Trigonal La2LuH6F3 from first principles

This crystal was built from LaH2F (P6/mmm; itself a randomly generated crystal) by replacing 33.3% of the La by Lu in an ordered pattern.

How was it computed?
VASP relaxed the cell in PBEsol, with PBE PAW potentials (H, F, La, Lu_3), a 520 eV cutoff, Gaussian smearing of 0.02 eV. That geometry also served for all-electron LDA (FLEUR). A copy was also relaxed with the machine-learned potential SevenNet-0+D3(BJ).

Computing times, on virtual CPUs of a shared server
Method | k-points | One run
PBEsol (VASP) | 5×5×5 | not given
LDA (FLEUR) | 5×5×5 | 5.8 min on 6 CPUs
SevenNet-0+D3(BJ) | n/a | under 1 s on 1 CPU
One run is the wall time to compute the 12-atom cell from scratch, at fixed geometry with those k-points, plus any analysis of its bands, orbitals and charges, which differs between methods.

PBEsol (VASP): With the Lu_3 pseudopotential, Lu's bonds to O and F come out up to about 1% shorter than in all-electron runs with the same functional, and volumes up to 4% smaller.

Where are the atoms?
The crystal is trigonal (R-3m). Its primitive cell in POSCAR format:
La2LuH6F3
1.0
1.9927 3.4514 -4.4758
1.9927 -3.4514 -4.4758
-3.9853 0 -4.4758
H F Lu La
6 3 1 2
Direct
0.1667 0.4855 0.8478
0.4855 0.8478 0.1667
0.8478 0.1667 0.4855
0.4855 0.1667 0.8478
0.8478 0.4855 0.1667
0.1667 0.8478 0.4855
0.0114 0.0114 0.0114
0.3219 0.3219 0.3219
0.6667 0.6667 0.6667
0.1667 0.1667 0.1667
0.4951 0.4951 0.4951
0.8382 0.8382 0.8382

What is known of its stability?
At 0 K, PBEsol finds no imaginary vibration at the zone centre, though SevenNet-0+D3(BJ) finds it unstable, with imaginary vibration at the zone centre (down to 336i cm⁻¹).

What does the calculation predict?
Method | Band gap (eV) | Formation energy (eV/atom) | Volume per atom (Å³) | Harmonic-mean electron mass (m_e)
PBEsol | 2.05 | −1.676 | 15.39 | 1.736
SevenNet-0+D3(BJ) | n/a | −1.674 | 15.52 | n/a
LDA | 1.77 | n/a | n/a | 1.622

In PBEsol the gap is direct in this ordered cell; the valence edge is mainly H s and La f; the conduction edge is mainly La f. The hybrid HSE06@PBE in the program GPAW has no result, as it didn't converge within the allowed steps.